Relaxed surfaces of In2Cr3O12 (R-3)

Miller indices refer to the conventional cell with roughly a = 9.1 Å, c = 23.8 Å. A slab's termination, or an adsorbate's site, needn't be the most stable one. Unless it was free, the lattice is the bulk crystal's, which may come from another functional.

A (01-12) slab (12 Cr, 8 In and 48 O atoms), relaxed in r2SCAN with the first 24 atoms held:
68
Lattice="8.9996 0 0 0 9.61 0 0 0 27.5285" pbc="T T F"
O 1.405 9.357 11.532
O 1.609 6.379 11.642
In 0 7.787 11.833
In 4.5 3.092 11.903
O 7.343 9.121 11.899
O 7.674 6.113 12.056
Cr 7.701 4.504 12.364
Cr 5.775 9.275 12.358
O 5.403 1.251 12.491
O 6.193 4.035 12.781
O 8.748 4.169 13.583
O 3.455 3.427 13.726
O 5.545 8.547 13.802
O 0.252 7.805 13.946
O 2.806 7.939 14.747
O 3.596 1.113 15.038
Cr 3.225 2.7 15.171
Cr 1.298 7.47 15.165
O 1.325 5.862 15.472
O 1.657 2.853 15.63
In 4.5 8.882 15.625
In 0 4.187 15.696
O 7.39 5.596 15.886
O 7.595 2.617 15.997
O 7.974 7.667 7.223
O 4.796 2.463 7.528
O 7.378 2.453 8.133
O 8.169 5.29 8.331
Cr 5.832 1.996 8.606
Cr 7.722 6.888 8.553
O 5.772 0.324 8.742
O 6.084 6.963 8.952
In 8.854 3.501 9.118
O 2.905 0.079 9.314
In 4.569 8.329 9.257
O 3.07 6.819 9.402
O 0.755 1.611 9.601
O 1.649 4.55 9.634
O 8.653 7.578 9.739
O 5.472 2.706 10.053
Cr 1.955 0.837 10.418
Cr 2.512 5.683 10.456
O 8.157 3.641 11.06
O 2.816 1.966 11.217
O 3.785 4.957 11.176
O 4.747 8.534 11.32
O 4.252 3.44 16.208
O 6.183 0.398 16.311
O 5.215 7.017 16.353
O 0.842 8.333 16.469
Cr 7.045 1.527 17.11
Cr 6.487 6.291 17.072
O 3.527 9.268 17.475
O 0.347 4.396 17.79
O 8.244 0.753 17.928
O 7.351 7.424 17.895
O 5.929 5.155 18.127
O 6.095 2.285 18.214
In 4.431 3.645 18.272
In 0.145 8.473 18.411
O 2.916 5.011 18.577
O 3.227 2.04 18.787
Cr 3.168 0.369 18.923
Cr 1.278 5.087 18.975
O 0.83 6.684 19.197
O 1.622 9.521 19.395
O 4.204 9.511 20
O 1.026 4.307 20.305

A (01-12) slab (12 Cr, 8 In and 48 O atoms), relaxed in r2SCAN with the first 25 atoms held:
68
Lattice="8.9996 0 0 0 9.61 0 0 0 27.309" pbc="T T F"
O 2.758 2.036 11.269
O 1.405 9.357 11.532
O 1.609 6.379 11.642
In 0 7.787 11.833
In 4.5 3.092 11.903
O 7.343 9.121 11.899
O 7.674 6.113 12.056
Cr 7.701 4.504 12.364
Cr 5.775 9.275 12.358
O 5.403 1.251 12.491
O 6.193 4.035 12.781
O 8.748 4.169 13.583
O 3.455 3.427 13.726
O 5.545 8.547 13.802
O 0.252 7.805 13.946
O 2.806 7.939 14.747
O 3.596 1.113 15.038
Cr 3.225 2.7 15.171
Cr 1.298 7.47 15.165
O 1.325 5.862 15.472
O 1.657 2.853 15.63
In 4.5 8.882 15.625
In 0 4.187 15.696
O 7.39 5.596 15.886
O 7.595 2.617 15.997
O 8.19 7.979 7.19
O 4.815 2.493 7.477
O 0.065 4.956 7.641
O 7.792 5.447 8.005
O 7.354 2.521 8.216
Cr 7.659 7.146 8.399
Cr 5.8 2.087 8.625
O 6.02 7.257 8.62
O 5.732 0.429 8.863
In 8.989 3.476 9.086
O 2.862 0.185 9.31
In 4.465 8.44 9.256
O 3.11 6.824 9.424
O 0.676 1.578 9.675
O 8.56 7.493 9.742
O 1.81 4.477 9.768
O 5.368 2.867 10.022
Cr 1.927 0.883 10.466
Cr 2.595 5.692 10.522
O 8.169 3.722 11.002
O 3.874 5.056 11.311
O 4.755 8.524 11.318
O 4.231 3.46 16.224
O 6.173 0.405 16.336
O 5.218 7.02 16.351
O 0.839 8.318 16.48
Cr 7.054 1.531 17.115
Cr 6.493 6.299 17.072
O 3.525 9.194 17.483
O 0.441 4.398 17.776
O 8.272 0.769 17.917
O 7.357 7.431 17.899
O 5.94 5.162 18.128
O 6.137 2.296 18.246
In 4.473 3.622 18.285
In 0.14 8.501 18.416
O 3.271 1.989 18.742
Cr 1.378 5.247 18.818
Cr 3.185 0.33 18.92
O 2.995 4.876 18.992
O 0.83 6.739 19.279
O 1.629 9.534 19.407
O 4.214 9.478 20.008

A (10-14) slab (18 Cr, 12 In and 72 O atoms), relaxed in r2SCAN:
102
Lattice="8.9996 0 0 0 13.1661 0 0 0 28.3899" pbc="T T F"
O 8.586 8.145 6.983
O 0.323 4.405 7.094
O 8.871 10.942 7.099
O 2.461 2.86 7.154
O 0.124 1.624 7.293
Cr 1.022 3.002 7.738
In 8.651 6.234 7.722
O 6.58 9.738 7.662
Cr 8.127 9.575 7.78
In 0.167 12.833 7.854
O 6.774 5.727 8.275
O 2.951 10.238 8.468
O 1.937 12.684 8.827
O 4.901 3.991 9.01
O 1.097 6.661 9.129
O 7.573 12.804 9.179
O 1.155 3.107 9.372
O 8.511 9.447 9.37
Cr 6.224 4.669 9.487
Cr 2.689 11.344 9.546
O 7.37 3.504 9.794
O 4.115 11.831 10.226
O 1.712 10.759 10.739
Cr 1.347 6.444 10.752
Cr 7.633 13.051 10.822
O 5.957 5.551 10.858
O 2.879 5.939 10.962
O 8.74 1.049 11.146
In 8.951 3.187 11.181
O 6.165 0.341 11.338
O 0.293 5.322 11.296
In 0.037 9.726 11.448
O 1.088 7.855 11.527
O 8.045 11.649 11.542
O 3.439 1.083 11.915
O 7.329 8.719 12.179
In 4.504 12.427 12.213
O 4.19 3.595 12.331
In 4.49 5.725 12.346
O 4.797 7.836 12.389
O 5.301 10.444 12.358
O 1.594 2.933 12.525
Cr 3.137 2.43 12.789
O 7.536 3.393 12.772
Cr 5.854 8.997 12.848
O 2.782 11.828 13.321
O 0.676 10.161 13.441
O 6.034 5.396 13.794
O 3.018 5.894 13.904
O 5.616 12.803 14.016
Cr 7.033 4.14 14.14
Cr 1.967 10.752 14.25
O 3.383 2.089 14.374
O 5.981 8.998 14.486
O 2.965 9.496 14.596
O 8.323 4.731 14.949
O 6.218 3.064 15.069
Cr 3.146 5.895 15.542
O 1.464 11.499 15.618
Cr 5.862 12.461 15.601
O 7.406 11.958 15.865
O 3.699 4.448 16.032
O 4.203 7.056 16.001
In 4.509 9.166 16.044
O 4.81 11.297 16.059
In 4.495 2.465 16.177
O 1.67 6.173 16.211
O 5.56 0.642 16.475
O 0.954 3.243 16.848
In 8.963 5.166 16.941
O 7.912 7.037 16.862
O 2.835 1.385 17.052
O 8.707 9.57 17.093
O 0.26 0.676 17.244
In 0.049 11.705 17.209
O 6.121 8.952 17.428
O 3.043 9.34 17.532
Cr 1.367 1.841 17.568
Cr 7.653 8.448 17.638
O 7.288 4.132 17.651
O 4.885 3.06 18.164
O 1.63 11.387 18.596
Cr 6.311 3.548 18.844
Cr 2.775 10.223 18.903
O 0.489 5.445 19.02
O 7.845 11.785 19.018
O 1.426 2.087 19.211
O 7.903 8.231 19.26
O 4.098 10.901 19.38
O 7.062 2.208 19.563
O 6.049 4.653 19.922
O 2.226 9.165 20.115
In 8.833 2.059 20.536
Cr 0.872 5.316 20.61
O 2.42 5.153 20.728
In 0.349 8.657 20.668
Cr 7.977 11.89 20.652
O 8.876 0.102 21.097
O 6.539 12.032 21.236
O 0.129 3.949 21.291
O 8.677 10.487 21.296
O 0.413 6.747 21.407

A (11-20) slab (18 Cr, 12 In and 72 O atoms), relaxed in r2SCAN with the first 44 atoms held:
102
Lattice="9.61 0 0 1.182 13.1129 0 0 0 29.1206" pbc="T T F"
O 0.983 4.434 11.67
O 7.067 8.422 11.717
O 8.756 2.495 11.802
O 4.035 12.13 11.754
Cr 5.094 3.258 11.987
Cr 0.302 3.298 12.634
O 6.25 4.062 12.819
O 2.543 7.54 12.867
O 9.121 11.248 12.903
O 4.414 2.122 12.951
O 1.435 2.233 13.155
O 6.113 11.405 13.235
Cr 6.914 7.963 13.285
Cr 4.504 11.712 13.262
O 7.641 6.519 13.516
O 5.327 7.83 13.657
O 3.696 10.368 13.722
O 9.227 4.051 13.912
O 7.62 9.06 14.276
O 4.169 12.931 14.308
In 3.005 1.932 14.56
In 7.306 4.696 14.56
In 3.486 8.417 14.56
In 7.787 11.181 14.56
O 6.623 0.182 14.812
O 3.172 4.053 14.844
O 1.565 9.062 15.209
O 7.096 2.745 15.398
O 5.465 5.283 15.464
O 3.151 6.594 15.605
Cr 3.879 5.15 15.835
Cr 6.288 1.401 15.859
O 4.68 1.708 15.886
O 9.357 10.88 15.965
O 1.671 1.865 16.217
O 6.379 10.991 16.17
O 8.249 5.573 16.254
O 4.542 9.051 16.302
Cr 10.49 9.815 16.487
Cr 5.698 9.855 17.134
O 2.036 10.618 17.319
O 6.757 0.983 17.367
O 3.725 4.691 17.403
O 9.81 8.679 17.451
O 5.995 10.604 6.733
O 8.352 5.404 7.136
O 1.604 1.807 7.222
Cr 6.074 10.384 8.284
O 0.819 4.804 8.607
Cr 8.769 5.059 8.597
O 7.039 8.983 8.581
Cr 1.436 1.356 8.705
O 4.485 10.143 8.914
O 3.29 12.957 8.884
O 6.711 11.664 8.965
O 9.419 1.228 9.056
O 7.925 3.706 9.106
O 8.416 6.341 9.604
O 2.21 2.461 9.717
In 8.292 8.373 10.024
In 3.231 11.229 10.038
In 7.758 1.875 10.082
In 2.28 4.519 10.054
O 2.599 6.604 10.317
O 8.888 10.431 10.357
O 5.83 2.453 10.752
O 2.715 9.241 10.819
O 8.646 13.041 10.896
O 1.4 11.796 11.025
O 10.061 7.951 11.206
Cr 2.084 7.829 11.31
Cr 9.406 11.635 11.315
O 3.977 4.282 11.352
Cr 1.387 1.478 17.805
Cr 8.708 5.284 17.811
O 6.815 8.831 17.769
O 0.731 5.162 17.914
O 9.392 1.317 18.095
O 2.146 0.072 18.225
O 8.077 3.872 18.302
O 4.962 10.66 18.368
O 1.904 2.682 18.764
O 8.193 6.509 18.803
In 3.034 11.238 19.038
In 7.561 1.884 19.083
In 2.5 4.74 19.097
In 8.512 8.594 19.067
O 8.582 10.652 19.403
O 2.376 6.772 19.516
O 2.867 9.407 20.015
O 1.373 11.885 20.065
O 7.502 0.156 20.237
O 4.082 1.449 20.156
O 6.307 2.97 20.206
Cr 9.356 11.757 20.416
O 3.753 4.13 20.54
Cr 2.023 8.054 20.523
O 9.973 8.309 20.514
Cr 4.718 2.729 20.836
O 9.188 11.306 21.898
O 2.44 7.709 21.984
O 4.797 2.509 22.388

A (11-26) slab (24 Cr, 16 In and 96 O atoms), relaxed in r2SCAN with the first 56 atoms held:
136
Lattice="13.1661 0 0 -6.1517 14.3226 0 0 0 26.6166" pbc="T T F"
Cr 1.959 3.274 11.141
O 1.586 4.864 11.113
Cr -2.449 13.495 11.157
O -1.83 7.042 11.338
O 4.863 10.82 11.319
In 2.545 6.748 11.358
In 9.208 6.782 11.455
Cr -0.674 8.178 11.577
O 4.506 5.969 11.67
O 7.102 6.602 11.701
O 3.271 8.722 11.714
O 4.606 0.317 11.896
O 0.776 2.436 11.908
O 3.371 3.069 11.939
Cr 8.552 0.86 12.033
In 11.835 2.256 12.154
O 9.707 1.996 12.272
In 5.333 2.29 12.252
O -3.138 12.541 12.29
O 6.291 4.174 12.496
Cr 5.918 5.764 12.468
Cr 4.175 9.866 12.453
O 9.136 8.595 12.603
O 2.871 13.742 12.662
O 7.178 1.363 12.761
O -1.49 4.112 13.184
O -0.4 8.352 13.179
O 9.524 5.728 13.299
O 5.367 9.15 13.318
O 2.125 6.527 13.438
O 3.215 10.767 13.433
O -5.453 13.516 13.856
O 12.021 1.136 13.955
O 5.756 6.283 14.013
Cr 8.974 9.114 14.148
O -4.566 10.704 14.12
Cr 10.717 5.012 14.164
O 4.863 2.338 14.326
O 5.184 12.882 14.345
In -3.607 12.588 14.365
In 3.056 12.623 14.462
Cr 6.34 14.018 14.584
O 3.271 0.239 14.721
O -1.646 11.81 14.677
O 0.95 12.442 14.708
O -1.545 6.157 14.903
O 7.79 8.276 14.915
O -2.78 8.909 14.946
Cr 2.4 6.7 15.04
In 5.684 8.096 15.161
O 10.028 4.059 15.297
O 3.556 7.836 15.279
In -0.819 8.131 15.259
Cr 4.175 1.384 15.46
O 0.14 10.014 15.503
Cr -0.234 11.604 15.475
O 2.961 7.66 6.905
O 8.451 8.79 7.34
O 6.742 1.797 7.744
O 1.97 13.563 7.891
O 4.087 1.069 7.994
O 4.881 3.627 8.019
O 0.52 11.269 8.148
O 0.253 0.511 8.306
O 3.402 11.375 8.345
In 8.632 1.166 8.428
Cr 3.16 8.048 8.416
O 10.726 0.5 8.476
Cr 5.309 2.2 8.475
O 9.402 3.046 8.484
O -2.066 5.072 8.498
In 2.184 0.999 8.632
O 4.713 8.786 8.64
O -3.06 10.388 8.654
Cr 1.947 12.078 8.668
Cr 8.719 9.373 8.762
O 2.003 9.035 8.893
O 7.376 10.243 9.241
In 5.264 10.611 9.238
In -1.145 10.768 9.185
O 5.917 12.662 9.183
Cr 5.926 14.289 9.201
Cr 10.345 4.079 9.437
O 3.073 6.652 9.371
O 2.084 2.822 9.556
O 9.01 8.121 9.79
O 5.521 2.191 10.109
O -1.505 12.634 10.13
O 1.841 12.293 10.214
O 11.477 3.207 10.296
O -3.703 14.183 10.34
O 8.271 0.715 10.437
O 9.365 4.923 10.474
O 12.112 0.477 10.742
O 0.664 7.627 10.873
O -1.091 9.642 10.901
O 2.816 5.237 15.716
O 1.062 7.251 15.744
O 8.932 0.079 15.875
O 5.527 9.955 16.143
O 6.62 14.163 16.18
O 5.429 0.695 16.277
O 3.415 11.672 16.321
O -0.115 2.586 16.403
O 3.231 2.245 16.486
O -3.795 12.687 16.508
O 5.882 6.757 16.827
O -0.358 12.057 17.061
O -1.347 8.227 17.246
Cr 4.547 10.8 17.18
Cr 8.965 0.59 17.416
O 8.975 2.217 17.434
In 2.87 4.111 17.431
In 9.628 4.268 17.378
O 7.515 4.635 17.375
O -0.277 5.843 17.723
Cr -0.221 2.8 17.948
Cr 6.173 5.506 17.854
O 4.786 4.49 17.962
O 10.178 6.093 17.976
In -0.458 13.879 17.984
O 10.317 0.056 18.141
O 3.792 9.806 18.118
O 5.489 11.833 18.133
Cr -3.583 12.679 18.142
Cr -1.435 6.831 18.201
In 6.26 13.713 18.189
O 7.625 0.045 18.311
O 11.49 3.503 18.271
O 1.206 3.609 18.469
O -3.155 11.252 18.598
O -2.361 13.809 18.623
O -0.245 1.316 18.725
O -5.016 13.082 18.873
O 6.44 6.088 19.277
O -1.236 7.219 19.712
